Relaxed structures: Pm-3m SrZrO3(100) on Fm-3m CsF(100)

1 cell of SrZrO3(100) on 1 of CsF(100), with [001] along [011]; the film is strained by +1.6% and +1.6% in the plane and −0.5% along its normal. The learned potential PET-MAD placed the film on the substrate, for up to three pairs of terminations. DFT then relaxed up to 6 Å on each side of the interface, with the rest of the substrate held and the rest of the film rigid, and the same atoms of each slab alone.

The interface (7 Cs, 7 F, 15 O, 5 Sr and 5 Zr atoms), relaxed in r2SCAN+rVV10:
39
Lattice="4.2077 0 0 0 4.2077 0 0 0 51.84" pbc="T T F"
Cs 4.205 0.002 6.549
F 2.099 2.104 6.66
F 4.207 0.008 9.493
Cs 2.111 2.112 9.563
Cs 0 0 12.552
F 2.104 2.104 12.552
F 0 0 15.527
Cs 2.104 2.104 15.527
Cs 0 0 18.502
F 2.104 2.104 18.502
Cs 2.112 2.082 21.514
F 0.007 4.186 21.452
Cs 0.019 4.186 24.521
F 2.123 2.082 24.644
Zr 2.125 2.079 26.846
O 0.018 2.085 26.875
O 2.122 4.187 26.876
O 2.117 2.085 28.837
Sr 0.029 4.176 28.782
O 0.02 2.071 30.899
Zr 2.125 2.075 30.903
O 2.123 4.179 30.902
O 2.123 2.079 32.946
Sr 0.02 4.182 32.946
O 0.02 2.079 35.006
Zr 2.123 2.079 35.006
O 2.123 4.182 35.006
O 2.123 2.079 37.066
Sr 0.02 4.182 37.066
O 0.02 2.079 39.127
Zr 2.123 2.079 39.127
O 2.123 4.182 39.127
Sr 0.159 0.093 41.114
O 2.006 1.982 41.169
O 0.003 1.951 43.178
O 2.094 4.127 43.224
Zr 2.182 2.054 43.264
Sr 0.309 4.188 44.986
O 1.82 2.013 45.264

The strained slab of Pm-3m SrZrO3(100) alone (15 O, 5 Sr and 5 Zr atoms), relaxed in r2SCAN+rVV10:
25
Lattice="4.2077 0 0 0 4.2077 0 0 0 32" pbc="T T F"
O 0.018 2.069 6.835
Zr 2.112 2.09 6.819
O 2.124 4.176 6.837
Sr 4.199 0.007 8.61
O 2.135 2.055 8.752
O 0.024 2.034 10.83
Zr 2.121 2.066 10.835
O 2.143 4.164 10.835
O 2.121 2.074 12.863
Sr 0.017 4.178 12.863
O 0.017 2.074 14.923
Zr 2.121 2.074 14.923
O 2.121 4.178 14.923
O 2.121 2.074 16.983
Sr 0.017 4.178 16.983
O 0.017 2.074 19.043
Zr 2.121 2.074 19.043
O 2.121 4.178 19.043
Sr 0.157 0.089 21.03
O 2.004 1.977 21.086
O 0.001 1.946 23.094
O 2.091 4.122 23.14
Zr 2.18 2.05 23.18
Sr 0.307 4.184 24.903
O 1.818 2.009 25.181

The interface (7 Cs, 7 F, 15 O, 5 Sr and 5 Zr atoms), relaxed in r2SCAN+rVV10:
39
Lattice="4.2077 0 0 0 4.2077 0 0 0 53.76" pbc="T T F"
Cs 4.205 0.002 7.357
F 2.099 2.104 7.468
F 4.207 0.008 10.301
Cs 2.111 2.112 10.371
Cs 0 0 13.36
F 2.104 2.104 13.36
F 0 0 16.335
Cs 2.104 2.104 16.335
Cs 0 0 19.311
F 2.104 2.104 19.311
F 0.015 0.001 22.229
Cs 2.114 2.103 22.338
Cs 4.192 4.204 25.306
F 2.127 2.099 25.752
O 0.397 0.005 27.998
Sr 2.023 2.09 28.247
Zr 0.091 4.2 30.018
O 2.268 0.004 30.07
O 0.166 2.102 30.056
O 0.303 0.007 32.097
Sr 2.067 2.078 32.142
O 0.156 2.097 34.145
Zr 0.156 4.201 34.145
O 2.26 4.201 34.145
Sr 2.26 2.097 36.206
O 0.156 4.201 36.206
O 0.156 2.097 38.266
Zr 0.156 4.201 38.266
O 2.26 4.201 38.266
Sr 2.26 2.097 40.326
O 0.156 4.201 40.326
O 0.165 2.095 42.357
Zr 0.153 4.198 42.352
O 2.262 4.197 42.359
O 0.164 4.199 44.438
Sr 2.248 2.092 44.581
O 0.161 2.092 46.353
Zr 0.152 4.197 46.37
O 2.264 4.195 46.352

The strained slab of Pm-3m SrZrO3(100) alone (15 O, 5 Sr and 5 Zr atoms), relaxed in r2SCAN+rVV10:
25
Lattice="4.2077 0 0 0 4.2077 0 0 0 32" pbc="T T F"
O 0.172 3.898 6.822
Sr 2.28 2.372 7.102
Zr 0.173 0.049 8.82
O 0.169 2.075 8.894
O 2.276 4.166 8.866
O 0.172 4.047 10.908
Sr 2.28 2.291 10.966
O 0.174 2.101 12.956
Zr 0.174 4.205 12.956
O 2.278 4.205 12.956
Sr 2.278 2.101 15.016
O 0.174 4.205 15.016
O 0.174 2.101 17.076
Zr 0.174 4.205 17.076
O 2.278 4.205 17.076
Sr 2.278 2.101 19.137
O 0.174 4.205 19.137
O 0.183 2.098 21.167
Zr 0.171 4.202 21.163
O 2.28 4.2 21.17
O 0.182 4.203 23.248
Sr 2.266 2.095 23.391
O 0.179 2.095 25.164
Zr 0.17 4.2 25.181
O 2.282 4.198 25.163
